Relaxed point defects in Al2Si4O11 (P-1)

Each is one defect in a periodic cell, named by the atoms that it adds and removes. Nearby atoms may have rearranged, and its site needn't be the most stable one. Unless it was free, the lattice is the bulk crystal's, which may come from another functional.

N in place of one O atom (Al8NO43Si16, charge -1), loosely relaxed in r2SCAN+rVV10:
68
Lattice="10.3635 0.0062 0.0356 0.7719 4.7227 -9.2026 4.9682 9.111 0.0034" pbc="T T T"
Al 7.384 5.547 -9.131
Al 12.216 8.417 -9.115
Al 4.673 10.119 -9.133
Al 9.495 13.002 -9.126
O 5.958 4.71 -8.79
O 13.643 9.244 -8.753
O 3.38 5.028 -8.053
O 9.238 11.545 -8.05
O 8.757 5.119 -8.029
O 11.9 6.994 -8.036
O 6.882 7.096 -8.027
O 11.103 9.61 -8.018
O 6.071 9.663 -8.046
O 14.568 11.675 -8.023
Si 3.722 5.319 -6.486
Si 6.445 6.921 -6.465
Si 14.152 11.51 -6.46
Si 8.936 5.333 -6.421
Si 11.626 6.927 -6.431
Si 6.253 9.87 -6.429
Si 11.442 9.889 -6.445
Si 8.957 11.473 -6.44
O 4.961 6.33 -6.284
O 12.678 10.898 -6.241
O 10.157 6.344 -6.11
O 7.512 10.832 -6.135
O 4.059 3.864 -5.844
O 9.229 3.871 -5.779
O 7.561 5.944 -5.811
O 2.396 5.965 -5.811
O 6.497 8.399 -5.796
O 11.748 8.426 -5.818
O 4.902 10.529 -5.83
O 10.114 10.549 -5.784
O 4.408 5.46 -3.376
O 8.463 7.876 -3.379
O 6.852 10.003 -3.353
O 6.036 3.346 -3.332
O 11.199 3.331 -3.343
O 9.54 5.439 -3.319
O 13.673 7.893 -3.331
O 12.065 10.003 -3.346
O 3.438 3.003 -3.084
O 11.065 7.564 -3.079
O 5.954 7.463 -2.96
O 8.617 2.992 -2.901
Si 1.988 2.382 -2.728
Si 7.154 2.368 -2.684
Si 4.666 3.995 -2.749
Si 9.867 3.979 -2.692
Si 4.449 6.954 -2.683
Si 9.616 6.952 -2.733
Si 7.126 8.54 -2.696
Si 12.315 8.524 -2.716
O 3.938 6.678 -1.165
O 7.584 8.848 -1.166
O 6.734 2.199 -1.115
O 1.789 2.359 -1.109
O 4.838 4.164 -1.119
O 10.201 4.265 -1.115
O 9.377 6.872 -1.109
O 12.4 8.675 -1.09
N 4.896 9.208 -0.759
O 7.646 4.605 -0.263
Al 1.349 0.835 -0.117
Al 13.933 8.318 -0.078
Al 6.228 3.721 -0.025
Al 9.101 5.429 -0.026

N in place of one O atom (Al8NO43Si16, charge +1, atomic moments summing to 1.3 μB), relaxed in r2SCAN+rVV10:
68
Lattice="10.3635 0.0062 0.0356 0.7719 4.7227 -9.2026 4.9682 9.111 0.0034" pbc="T T T"
Al 7.003 8.428 -9.185
O 8.439 9.28 -9.182
Al 4.712 10.101 -9.195
Al 14.485 12.878 -9.165
Al 9.502 12.953 -9.181
O 3.541 5.042 -8.014
O 8.706 5.045 -8.039
O 6.837 7.029 -8.033
O 12.009 7.012 -8.038
O 5.996 9.603 -8.027
O 11.169 9.603 -8.016
O 14.49 11.55 -7.992
O 9.314 11.578 -8.026
Si 3.796 5.294 -6.403
Si 8.95 5.287 -6.416
Si 6.489 6.91 -6.437
Si 11.669 6.9 -6.423
Si 11.423 9.849 -6.412
Si 6.259 9.85 -6.425
Si 14.134 11.434 -6.389
Si 8.961 11.454 -6.431
O 5.018 6.311 -6.179
O 10.204 6.274 -6.217
O 7.477 10.877 -6.196
O 12.658 10.851 -6.163
O 4.089 3.829 -5.79
O 9.255 3.826 -5.794
O 2.428 5.928 -5.815
O 7.607 5.93 -5.799
O 6.581 8.393 -5.793
O 11.741 8.384 -5.793
O 4.903 10.471 -5.788
O 10.07 10.473 -5.782
O 6.034 3.366 -3.38
O 11.202 3.369 -3.374
O 9.523 5.446 -3.37
O 4.362 5.455 -3.37
O 8.496 7.909 -3.364
O 6.849 10.013 -3.368
O 12.015 10.01 -3.373
O 13.675 7.911 -3.348
O 3.447 2.988 -2.999
O 8.628 2.961 -2.966
O 11.085 7.528 -2.985
O 5.899 7.565 -2.948
Si 1.971 2.405 -2.774
Si 4.682 3.99 -2.75
Si 12.307 8.545 -2.76
Si 7.144 2.386 -2.731
Si 9.846 3.989 -2.737
Si 4.434 6.939 -2.74
Si 9.615 6.929 -2.726
Si 7.154 8.552 -2.747
O 1.615 2.289 -1.171
O 6.791 2.261 -1.137
O 4.937 4.237 -1.147
O 10.108 4.237 -1.136
O 4.096 6.828 -1.125
O 9.267 6.81 -1.13
O 7.397 8.793 -1.124
O 12.562 8.797 -1.149
O 5.181 0.004 0.017
N 10.362 0.007 0.036
Al 6.601 0.886 0.018
Al 1.618 0.961 0.002
Al 11.393 3.739 0.032
O 2.485 4.555 0.002
Al 9.102 5.411 0.023

N in place of one O atom (Al8NO43Si16, atomic moments summing to 0.7 μB), loosely relaxed in r2SCAN+rVV10:
68
Lattice="10.3635 0.0062 0.0356 0.7719 4.7227 -9.2026 4.9682 9.111 0.0034" pbc="T T T"
Al 7.011 8.424 -9.175
Al 4.719 10.125 -9.166
Al 9.885 10.142 -9.175
O 8.459 9.267 -9.149
Al 14.61 12.966 -9.133
O 5.737 13.773 -9.116
O 3.499 5.057 -8.054
O 8.644 5.027 -8.004
O 6.83 7.024 -8.03
O 11.978 7.02 -8.038
O 6.001 9.599 -8.011
O 11.191 9.624 -8.018
O 9.317 11.595 -8.039
O 14.454 11.568 -7.964
Si 3.759 5.309 -6.454
Si 8.915 5.279 -6.404
Si 6.468 6.913 -6.44
Si 11.627 6.889 -6.442
Si 11.419 9.846 -6.409
Si 6.256 9.861 -6.416
Si 14.125 11.444 -6.377
Si 8.957 11.473 -6.448
O 4.985 6.327 -6.218
O 10.166 6.27 -6.197
O 7.484 10.879 -6.197
O 12.667 10.818 -6.122
O 4.076 3.852 -5.819
O 2.402 5.934 -5.828
O 7.574 5.934 -5.776
O 6.571 8.396 -5.795
O 11.688 8.371 -5.793
O 4.908 10.49 -5.77
O 10.07 10.497 -5.796
O 9.209 3.827 -5.748
O 6.025 3.346 -3.375
O 11.203 3.355 -3.363
O 4.384 5.449 -3.391
O 9.549 5.454 -3.364
O 8.535 7.924 -3.375
O 13.676 7.904 -3.393
O 6.884 10.021 -3.394
O 12.035 10.008 -3.361
O 5.943 7.561 -3.081
O 3.433 3.007 -2.969
O 8.62 2.988 -2.949
O 11.113 7.53 -2.947
Si 4.477 6.959 -2.786
Si 7.171 8.553 -2.775
Si 1.968 2.391 -2.743
Si 7.146 2.382 -2.717
Si 4.684 3.995 -2.733
Si 9.856 3.994 -2.729
Si 9.637 6.939 -2.717
Si 12.344 8.547 -2.728
O 1.587 2.24 -1.157
O 7.375 8.771 -1.158
O 6.801 2.261 -1.125
O 4.952 4.21 -1.135
O 10.126 4.253 -1.132
O 9.26 6.812 -1.131
N 4.144 6.867 -1.122
O 12.585 8.811 -1.128
O 5.148 0.033 -0.04
Al 1.428 0.842 -0.008
Al 6.602 0.863 0.011
Al 11.41 3.711 0.029
O 2.502 4.541 -0.018
Al 8.693 8.261 0.001

N in place of one O atom (Al8NO43Si16, charge +3), loosely relaxed in r2SCAN+rVV10:
68
Lattice="10.3635 0.0062 0.0356 0.7719 4.7227 -9.2026 4.9682 9.111 0.0034" pbc="T T T"
Al 10.007 10.117 -9.168
Al 9.526 12.931 -9.17
Al 7.262 5.746 -9.126
Al 7.033 8.545 -9.107
O 8.517 9.304 -9.039
O 5.927 4.762 -8.935
Al 14.522 13.343 -8.93
Al 4.469 10.247 -8.847
O 3.383 4.825 -7.994
O 11.939 6.869 -8.036
O 6.765 7.168 -7.995
O 11.292 9.565 -8.012
O 5.924 9.67 -8.028
O 9.417 11.553 -7.983
O 14.288 11.767 -8.044
O 8.701 5.415 -7.935
Si 3.706 5.248 -6.473
Si 8.978 11.301 -6.463
Si 11.67 6.885 -6.4
Si 6.361 6.978 -6.422
Si 11.491 9.816 -6.401
Si 6.167 9.917 -6.397
Si 14.021 11.641 -6.368
Si 8.89 5.534 -6.289
O 4.941 6.233 -6.292
O 7.475 10.84 -6.199
O 12.599 10.958 -6.125
O 10.164 6.467 -6.022
O 4.846 10.681 -5.886
O 9.157 4.014 -5.788
O 2.369 5.823 -5.793
O 11.945 8.376 -5.818
O 6.3 8.451 -5.755
O 10.072 10.344 -5.776
O 7.51 6.106 -5.697
O 4.108 3.742 -5.636
Si 4.432 3.825 -3.904
O 4.392 5.429 -3.744
O 5.865 3.185 -3.645
O 11.012 3.162 -3.37
O 8.681 7.931 -3.365
O 6.899 9.928 -3.415
O 9.627 5.446 -3.335
O 12.112 9.988 -3.262
O 3.266 3.072 -3.127
O 6.11 7.405 -3.068
O 8.397 3.159 -2.886
Si 4.664 6.783 -2.906
O 11.25 7.493 -2.878
O 13.828 7.829 -2.934
Si 1.865 2.301 -2.78
Si 6.988 2.413 -2.752
Si 7.29 8.492 -2.778
Si 9.776 3.964 -2.702
Si 9.755 6.923 -2.693
Si 12.41 8.552 -2.573
O 5.628 5.018 -1.341
N 4.734 5.91 -1.262
O 1.593 2.145 -1.168
O 6.487 2.415 -1.167
O 7.479 8.724 -1.162
O 10.134 4.179 -1.108
O 9.378 6.807 -1.091
O 12.533 8.911 -0.972
O 4.993 8.779 -0.19
Al 1.409 0.693 -0.053
Al 11.427 3.576 0.024
O 2.59 4.364 -0.041

N in place of one O atom (Al8NO43Si16, charge +2, atomic moments summing to 0.7 μB), loosely relaxed in r2SCAN+rVV10:
68
Lattice="10.3635 0.0062 0.0356 0.7719 4.7227 -9.2026 4.9682 9.111 0.0034" pbc="T T T"
Al 7.245 5.767 -9.154
Al 7.021 8.604 -9.171
Al 9.516 12.919 -9.162
Al 12.208 8.314 -9.144
O 3.361 9.073 -9.09
Al 9.967 10.074 -9.137
O 5.921 4.755 -8.998
O 8.558 9.192 -8.871
Al 4.495 10.26 -8.899
Al 14.522 13.358 -8.94
O 6.696 7.191 -8.057
O 14.289 11.781 -8.059
O 3.386 4.829 -7.977
O 8.674 5.431 -7.957
O 11.943 6.881 -8.019
O 11.289 9.575 -8.001
O 5.949 9.736 -8.032
O 9.409 11.554 -7.971
Si 3.71 5.25 -6.451
Si 6.338 7.019 -6.475
Si 11.665 6.885 -6.392
Si 11.49 9.818 -6.397
Si 6.169 9.953 -6.416
Si 8.978 11.306 -6.449
Si 14.019 11.648 -6.394
Si 8.867 5.549 -6.318
O 4.927 6.261 -6.323
O 7.473 10.873 -6.16
O 12.603 10.957 -6.129
O 10.157 6.456 -6.03
O 4.851 10.716 -5.88
O 9.12 4.028 -5.812
O 2.363 5.823 -5.781
O 11.926 8.375 -5.804
O 6.295 8.48 -5.783
O 10.072 10.345 -5.768
O 7.492 6.147 -5.744
O 4.131 3.745 -5.632
Si 4.493 3.833 -3.885
O 4.449 5.434 -3.818
O 5.913 3.141 -3.701
O 11.065 3.181 -3.351
O 6.92 9.936 -3.385
O 9.644 5.437 -3.327
O 8.658 7.911 -3.341
O 12.155 9.963 -3.285
O 3.318 3.072 -3.12
O 6.082 7.42 -3.064
O 8.439 3.138 -2.919
Si 4.659 6.729 -2.857
O 11.223 7.5 -2.854
O 13.813 7.779 -2.949
Si 1.916 2.313 -2.759
Si 7.027 2.391 -2.776
Si 7.264 8.481 -2.757
Si 9.805 3.955 -2.694
Si 9.737 6.91 -2.67
Si 12.422 8.528 -2.576
O 5.478 4.835 -1.397
N 4.655 5.904 -1.283
O 6.54 2.395 -1.201
O 1.64 2.17 -1.147
O 10.139 4.165 -1.096
O 9.34 6.767 -1.078
O 7.468 8.721 -1.143
O 12.534 8.9 -0.983
O 4.979 8.871 -0.173
Al 1.418 0.718 -0.035

B in place of one Si atom (Al8BO44Si15, charge +1, atomic moments summing to 1.7 μB), loosely relaxed in r2SCAN+rVV10:
68
Lattice="10.3635 0.0062 0.0356 0.7719 4.7227 -9.2026 4.9682 9.111 0.0034" pbc="T T T"
O 5.921 4.725 -9.18
O 11.119 4.744 -9.157
O 8.472 9.238 -9.155
O 8.728 5.062 -8.056
O 6.048 9.624 -8.05
O 3.523 5.04 -8.035
O 6.808 6.994 -8.049
O 12 7.01 -8.039
O 11.233 9.622 -8.034
O 9.303 11.548 -8.032
O 14.509 11.571 -8.049
Si 3.776 5.289 -6.418
Si 8.966 5.302 -6.439
Si 6.475 6.886 -6.436
Si 11.666 6.904 -6.423
Si 6.281 9.843 -6.433
Si 11.475 9.861 -6.416
Si 8.98 11.444 -6.42
Si 14.175 11.462 -6.441
O 5.003 6.296 -6.214
O 10.181 6.332 -6.21
O 7.515 10.841 -6.171
O 12.699 10.877 -6.198
O 4.098 3.826 -5.805
O 9.303 3.843 -5.826
O 2.404 5.904 -5.829
O 7.603 5.908 -5.82
O 6.577 8.376 -5.82
O 11.787 8.394 -5.81
O 4.925 10.482 -5.833
O 10.117 10.479 -5.798
O 5.994 3.357 -3.361
O 9.565 5.456 -3.356
O 12.104 9.99 -3.359
O 11.187 3.324 -3.346
O 8.341 7.81 -3.338
O 6.87 9.994 -3.334
O 4.399 5.595 -3.249
O 13.679 7.749 -3.236
O 8.592 3.018 -2.96
O 3.422 3.079 -3.002
O 11 7.636 -3.007
O 5.688 7.597 -2.908
Si 1.993 2.39 -2.757
Si 4.667 4.094 -2.759
Si 7.131 2.379 -2.747
Si 9.848 3.989 -2.739
B 4.401 6.952 -2.682
Si 9.572 6.954 -2.741
Si 6.989 8.481 -2.73
Si 12.352 8.49 -2.749
O 4.144 6.868 -1.187
O 1.669 2.285 -1.135
O 6.799 2.259 -1.135
O 4.922 4.219 -1.124
O 10.111 4.229 -1.123
O 9.284 6.827 -1.117
O 7.319 8.741 -1.111
O 12.514 8.755 -1.117
Al 1.488 0.882 -0.001
Al 6.636 0.861 0.004
Al 6.212 3.672 0.013
Al 11.413 3.701 0.022
O 2.525 4.576 -0.008
Al 9.15 5.42 0.022
Al 4.01 5.459 -0.045
Al 8.65 8.221 0.016
Al 13.844 8.218 -0.03

B in place of one Si atom (Al18BO99Si35, charge -1), relaxed in r2SCAN+rVV10:
153
Lattice="1.9258 -9.2751 9.2187 3.6831 -8.9375 -9.172 13.0612 -4.5462 0.0517" pbc="T T T"
O 14.283 -13.174 -7.955
O 7.261 -11.196 -8.005
O 12.486 -11.158 -7.972
Si 9.376 -12.92 -6.413
Si 14.546 -12.918 -6.362
Si 6.911 -11.319 -6.416
Si 12.086 -11.303 -6.397
Si 6.669 -8.373 -6.408
O 5.439 -11.932 -6.18
O 10.612 -11.907 -6.18
O 15.783 -11.912 -6.136
O 8.036 -12.277 -5.756
O 6.975 -9.832 -5.774
O 5.312 -7.744 -5.789
O 14.854 -14.378 -5.725
O 13.197 -12.277 -5.73
O 12.161 -9.816 -5.748
O 3.742 -10.344 -3.362
O 12.692 -17.318 -3.31
O 6.445 -14.9 -3.341
O 11.622 -14.865 -3.323
O 4.848 -12.761 -3.342
O 9.946 -12.764 -3.325
O 15.176 -12.765 -3.308
O 8.911 -10.281 -3.338
O 14.083 -10.34 -3.317
O 12.443 -8.226 -3.319
O 7.306 -8.082 -3.252
O 6.278 -5.909 -3.267
O 6.343 -10.59 -2.969
O 3.625 -6.087 -2.978
O 9.041 -15.239 -2.919
O 14.216 -15.211 -2.902
O 11.498 -10.682 -2.925
O 8.638 -6.115 -2.862
Si 7.574 -15.86 -2.687
Si 12.749 -15.83 -2.669
Si 5.101 -14.236 -2.717
Si 10.271 -14.222 -2.696
Si 15.472 -14.227 -2.676
Si 4.912 -11.26 -2.712
Si 10.013 -11.265 -2.692
Si 15.243 -11.271 -2.671
Si 12.741 -9.688 -2.688
Si 7.58 -9.553 -2.719
Si 12.46 -6.732 -2.685
Si 4.966 -5.2 -2.729
B 7.322 -6.734 -2.634
O 7.03 -6.838 -1.163
O 13.242 -18.536 -1.078
O 7.211 -15.986 -1.098
O 12.388 -15.962 -1.081
O 5.364 -13.993 -1.117
O 10.546 -13.974 -1.099
O 15.74 -13.982 -1.078
O 4.557 -11.394 -1.117
O 9.679 -11.411 -1.098
O 14.883 -11.406 -1.078
O 7.84 -9.443 -1.1
O 13.009 -9.445 -1.089
O 12.162 -6.866 -1.083
O 5.124 -4.903 -1.118
O 10.272 -4.902 -1.081
O 10.777 -18.214 0.048
Al 7.031 -17.386 0.05
Al 6.652 -14.53 0.047
Al 4.364 -12.795 0.022
Al 9.12 -9.959 0.048
Al 3.986 -9.947 0.028
Al 6.859 -8.218 -0.028
Al 6.48 -5.443 -0.049
Al 11.59 -5.415 0.047
O 13.029 -4.552 0.043
O 2.663 -4.531 0.018
Al 4.14 -3.737 0.007
Al 9.316 -3.696 0.045
Al 9.346 -19.09 0.055
Al 14.547 -19.055 0.077
O 15.971 -18.172 0.065
Al 12.222 -17.363 0.069
Al 11.834 -14.511 0.067
O 8.099 -13.684 0.06
O 13.281 -13.664 0.063
Al 9.527 -12.804 0.052
Al 14.722 -12.807 0.064
Al 14.307 -9.964 0.067
O 5.414 -9.082 0.069
O 10.578 -9.131 0.081
Al 12.005 -8.26 0.064
O 7.834 -4.464 0.092
O 8.325 -17.91 1.209
O 13.52 -17.886 1.231
O 6.472 -15.925 1.192
O 11.67 -15.909 1.215
O 5.643 -13.342 1.192
O 10.827 -13.328 1.214
O 8.962 -11.361 1.197
O 14.15 -11.361 1.219
O 3.809 -11.348 1.175
O 2.946 -8.784 1.179
O 8.128 -8.771 1.192
O 13.293 -8.793 1.227
O 6.304 -6.788 1.165
O 11.453 -6.806 1.214
O 5.403 -4.249 1.183
Si 5.934 -6.914 2.744
Si 13.785 -17.634 2.828
Si 6.123 -16.046 2.786
Si 11.304 -16.037 2.809
Si 5.907 -13.094 2.791
Si 11.086 -13.086 2.816
Si 3.441 -11.48 2.761
Si 8.612 -11.479 2.787
Si 13.803 -11.483 2.811
Si 3.223 -8.528 2.772
Si 8.384 -8.529 2.784
Si 13.572 -8.534 2.819
Si 11.099 -6.928 2.803
O 9.839 -16.654 3.012
O 7.145 -12.094 3.026
O 4.461 -7.525 2.994
O 9.632 -7.54 3.044
O 15.031 -16.635 3.052
O 12.336 -12.096 3.054
O 6.204 -14.556 3.418
O 11.381 -14.548 3.441
O 4.559 -12.45 3.419
O 9.744 -12.432 3.441
O 3.52 -9.993 3.405
O 8.679 -9.991 3.424
O 7.044 -7.882 3.422
O 6.008 -5.436 3.412
O 12.439 -16.992 3.456
O 14.937 -12.437 3.462
O 13.873 -9.996 3.456
O 12.23 -7.886 3.458
O 5.407 -10.583 5.846
O 3.834 -8.41 5.841
O 13.197 -15.114 5.912
O 6.608 -12.987 5.854
O 11.674 -12.967 5.91
O 10.63 -10.509 5.873
O 2.783 -10.815 6.223
O 8.022 -10.811 6.259
O 13.225 -10.83 6.266
Si 11.827 -14.473 6.549
Si 6.584 -11.503 6.494
Si 11.764 -11.476 6.522
Si 4.079 -9.89 6.471
Si 9.288 -9.85 6.497
O 6.224 -11.604 8.085
O 11.434 -11.567 8.121
O 4.351 -9.64 8.07

Cd in place of one Al atom (Al7CdO44Si16, charge -1), loosely relaxed in r2SCAN+rVV10:
68
Lattice="10.3635 0.0062 0.0356 0.7719 4.7227 -9.2026 4.9682 9.111 0.0034" pbc="T T T"
Al 9.888 10.201 -9.167
Al 7.036 8.451 -9.136
Al 14.627 12.848 -8.963
O 8.47 9.309 -8.933
O 3.841 5.194 -8.072
O 9.355 11.706 -8.076
O 5.682 13.166 -8.118
O 8.643 5.056 -7.984
O 6.797 7.006 -8.037
O 11.781 7.238 -8.02
O 5.917 9.592 -8.044
O 11.262 9.777 -8.049
O 14.154 11.371 -8.031
Si 3.841 5.395 -6.484
Si 6.25 9.906 -6.471
Si 8.921 11.566 -6.507
Si 8.978 5.281 -6.395
Si 6.521 6.942 -6.416
Si 11.608 6.977 -6.449
Si 11.37 9.901 -6.418
Si 14.055 11.408 -6.396
O 7.447 10.956 -6.289
O 10.2 6.273 -6.11
O 5.064 6.376 -6.051
O 12.61 10.838 -5.983
O 2.473 6.074 -5.931
O 9.189 3.796 -5.795
O 4.03 3.916 -5.807
O 7.638 5.968 -5.772
O 6.652 8.458 -5.845
O 4.879 10.48 -5.823
O 10.004 10.557 -5.844
O 11.601 8.445 -5.747
O 11.212 3.39 -3.468
O 8.61 7.905 -3.488
O 6.904 10.008 -3.453
O 6.022 3.306 -3.362
O 9.599 5.475 -3.416
O 4.402 5.44 -3.321
O 13.753 7.9 -3.317
O 12.065 9.989 -3.268
O 3.435 2.981 -2.968
O 8.633 3.011 -3.038
O 5.981 7.54 -3.04
O 11.199 7.513 -2.869
Si 1.937 2.393 -2.795
Si 9.877 4.012 -2.78
Si 7.254 8.536 -2.845
Si 7.187 2.392 -2.71
Si 4.681 3.96 -2.721
Si 4.523 6.933 -2.706
Si 9.691 6.948 -2.736
Si 12.42 8.537 -2.647
O 1.419 2.305 -1.282
O 7.534 8.684 -1.272
O 10.035 4.265 -1.166
O 9.281 6.798 -1.172
O 6.932 2.336 -1.093
O 5.002 4.214 -1.137
O 4.208 6.837 -1.088
O 12.815 8.84 -1.08
O 2.471 4.514 -0.347
O 10.286 9.114 -0.341
Al 11.376 3.712 -0.069
Cd 1.077 0.603 -0.007
Al 6.687 0.902 -0.003
Al 3.88 5.364 -0.035
Al 8.793 8.381 -0.042

Cd in place of one Al atom (Al7CdO44Si16, charge +1, atomic moments summing to 1.7 μB), loosely relaxed in r2SCAN+rVV10:
68
Lattice="10.3635 0.0062 0.0356 0.7719 4.7227 -9.2026 4.9682 9.111 0.0034" pbc="T T T"
Al 7.022 8.429 -9.173
O 8.457 9.299 -9.079
Al 14.426 12.788 -9.077
O 10.927 4.264 -8.261
O 3.781 5.091 -8.069
O 9.34 11.625 -8.061
O 8.654 5.018 -8.016
O 6.81 7 -8.044
O 11.761 7.188 -8.041
O 5.979 9.595 -8.046
O 11.256 9.733 -8.05
O 14.239 11.357 -8.031
Si 3.825 5.345 -6.477
Si 11.596 6.936 -6.453
Si 8.942 11.524 -6.472
Si 8.934 5.255 -6.386
Si 6.492 6.92 -6.424
Si 6.276 9.874 -6.448
Si 11.375 9.863 -6.405
Si 14.075 11.366 -6.38
O 7.447 10.953 -6.254
O 10.167 6.246 -6.167
O 5.012 6.385 -6.107
O 2.422 5.976 -5.956
O 12.618 10.816 -6.028
O 9.228 3.769 -5.83
O 4.081 3.884 -5.801
O 7.582 5.904 -5.792
O 6.666 8.424 -5.837
O 11.634 8.401 -5.76
O 4.892 10.438 -5.821
O 10.014 10.502 -5.822
O 11.22 3.383 -3.455
O 8.573 7.894 -3.476
O 6.076 3.403 -3.371
O 9.545 5.445 -3.415
O 6.879 10.012 -3.353
O 4.345 5.47 -3.318
O 13.717 7.944 -3.327
O 11.998 10.014 -3.327
O 3.489 2.979 -3.088
O 5.936 7.547 -3.093
O 8.665 2.944 -3.023
O 11.155 7.499 -2.968
Si 1.998 2.437 -2.819
Si 4.692 3.987 -2.773
Si 9.873 3.99 -2.786
Si 9.663 6.926 -2.763
Si 7.217 8.505 -2.842
Si 7.179 2.404 -2.741
Si 4.483 6.969 -2.743
Si 12.339 8.551 -2.74
O 1.665 2.471 -1.235
O 10.058 4.252 -1.171
O 9.344 6.811 -1.161
O 7.443 8.539 -1.238
O 6.871 2.316 -1.128
O 4.925 4.203 -1.146
O 4.204 6.889 -1.085
O 12.641 8.809 -1.128
O 12.81 4.628 -0.183
O 10.2 9.143 -0.229
Cd 1.205 0.716 -0.101
Al 6.65 0.922 -0.013
Al 11.337 3.732 -0.025
Al 3.977 5.38 -0.034
Al 9.12 5.455 0.013
Al 8.744 8.278 -0.027

Cd in place of one Al atom (Al7CdO44Si16, atomic moments summing to 0.8 μB), loosely relaxed in r2SCAN+rVV10:
68
Lattice="10.3635 0.0062 0.0356 0.7719 4.7227 -9.2026 4.9682 9.111 0.0034" pbc="T T T"
Al 7.021 8.447 -9.162
Al 9.896 10.172 -9.178
O 8.454 9.312 -9.003
Al 14.49 12.834 -9.031
O 10.934 4.236 -8.151
O 3.797 5.114 -8.07
O 6.776 7.009 -8.052
O 5.94 9.607 -8.055
O 9.375 11.661 -8.068
O 8.578 5.02 -8.005
O 11.798 7.193 -8.029
O 11.256 9.726 -8.048
O 14.214 11.369 -8.033
Si 3.823 5.355 -6.481
Si 11.595 6.936 -6.454
Si 6.264 9.894 -6.47
Si 8.947 11.535 -6.492
Si 8.924 5.267 -6.405
Si 6.486 6.935 -6.43
Si 11.374 9.859 -6.413
Si 14.063 11.387 -6.389
O 7.454 10.955 -6.292
O 10.159 6.257 -6.17
O 5.017 6.383 -6.089
O 12.62 10.804 -6.017
O 2.428 5.989 -5.939
O 6.648 8.444 -5.852
O 9.188 3.785 -5.82
O 4.066 3.887 -5.801
O 7.588 5.944 -5.785
O 11.615 8.401 -5.75
O 4.896 10.476 -5.825
O 10.013 10.511 -5.831
O 11.218 3.356 -3.453
O 8.594 7.875 -3.479
O 6.049 3.376 -3.376
O 9.595 5.444 -3.416
O 6.909 9.989 -3.402
O 4.344 5.46 -3.318
O 13.732 7.936 -3.33
O 12.012 10.01 -3.308
O 5.953 7.529 -3.094
O 3.466 2.974 -3.035
O 8.645 2.971 -3.042
O 11.181 7.502 -2.927
Si 1.98 2.393 -2.804
Si 4.68 3.98 -2.755
Si 9.878 3.982 -2.782
Si 7.236 8.494 -2.849
Si 7.174 2.406 -2.735
Si 9.688 6.92 -2.748
Si 4.494 6.958 -2.734
Si 12.37 8.555 -2.707
O 7.466 8.556 -1.253
O 1.575 2.363 -1.246
O 10.045 4.222 -1.165
O 9.328 6.779 -1.166
O 6.895 2.338 -1.119
O 4.955 4.217 -1.148
O 4.213 6.888 -1.089
O 12.723 8.844 -1.121
O 10.209 9.159 -0.378
O 12.804 4.607 -0.27
Cd 1.142 0.627 -0.07
Al 6.628 0.919 -0.029
Al 11.369 3.708 -0.046
Al 3.923 5.381 -0.05
Al 8.775 8.321 -0.046

Sb in place of one Si atom (Al8O44SbSi15, charge +1), loosely relaxed in r2SCAN+rVV10:
68
Lattice="10.3635 0.0062 0.0356 0.7719 4.7227 -9.2026 4.9682 9.111 0.0034" pbc="T T T"
Al 7.407 5.687 -9.118
Al 12.075 8.267 -9.126
Al 14.486 12.91 -9.113
Al 9.596 12.98 -9.144
Al 4.521 9.99 -9.044
O 6.024 4.758 -8.853
O 3.214 8.961 -8.809
O 3.373 4.927 -8.093
O 11.726 6.726 -8.123
O 9.336 11.542 -8.063
O 8.823 5.102 -8.004
O 6.954 7.149 -8.009
O 11.064 9.483 -8.036
O 5.966 9.632 -7.996
O 14.461 11.571 -7.906
Si 3.75 5.261 -6.52
Si 11.585 6.777 -6.46
Si 6.436 6.931 -6.468
Si 11.392 9.761 -6.451
Si 8.977 11.434 -6.465
O 4.944 6.334 -6.381
Si 6.234 9.866 -6.392
Si 8.89 5.274 -6.349
Si 14.081 11.416 -6.32
O 12.632 10.75 -6.173
O 7.489 10.862 -6.218
O 10.137 6.233 -6.028
O 4.125 3.827 -5.859
O 2.394 5.859 -5.869
O 11.738 8.283 -5.888
O 7.511 5.911 -5.811
O 6.508 8.394 -5.761
O 10.06 10.426 -5.806
O 9.11 3.804 -5.713
O 4.897 10.501 -5.726
O 11.076 3.234 -3.412
O 5.908 3.42 -3.363
O 4.484 5.632 -3.372
O 8.935 8.065 -3.401
O 7.097 10.069 -3.447
O 9.605 5.462 -3.331
O 13.871 8.397 -3.317
O 11.848 10.067 -3.342
O 6.434 7.493 -3.09
O 8.505 3.02 -2.958
O 11.401 7.416 -2.96
O 3.287 3.261 -2.949
Si 1.935 2.425 -2.773
Si 7.558 8.654 -2.831
Si 7.019 2.452 -2.717
Si 9.793 3.96 -2.739
Si 4.611 4.143 -2.727
Si 9.878 6.931 -2.71
Si 12.371 8.679 -2.711
Sb 4.703 7.283 -2.407
O 1.526 2.169 -1.198
O 7.635 8.847 -1.21
O 6.672 2.319 -1.125
O 10.118 4.188 -1.146
O 4.834 4.336 -1.108
O 9.486 6.87 -1.117
O 12.545 8.917 -1.093
O 3.533 6.641 -1.044
O 4.987 8.659 -0.68
O 7.58 4.739 -0.285
Al 1.395 0.685 -0.16
Al 6.204 3.811 -0.005
Al 9.105 5.418 -0.043
